Relaxed crystal structures

BaAu2O4 (Cmmm), relaxed in r2SCAN:
{"group": "Cmmm", "cell": {"a": 5.95, "b": 6.952, "c": 5.943}, "sites": [["Ba", "2a", 0, 0, 0], ["Au", "4j", 0, 0.2602, 0.5], ["O", "8m", 0.25, 0.25, 0.2736]]}
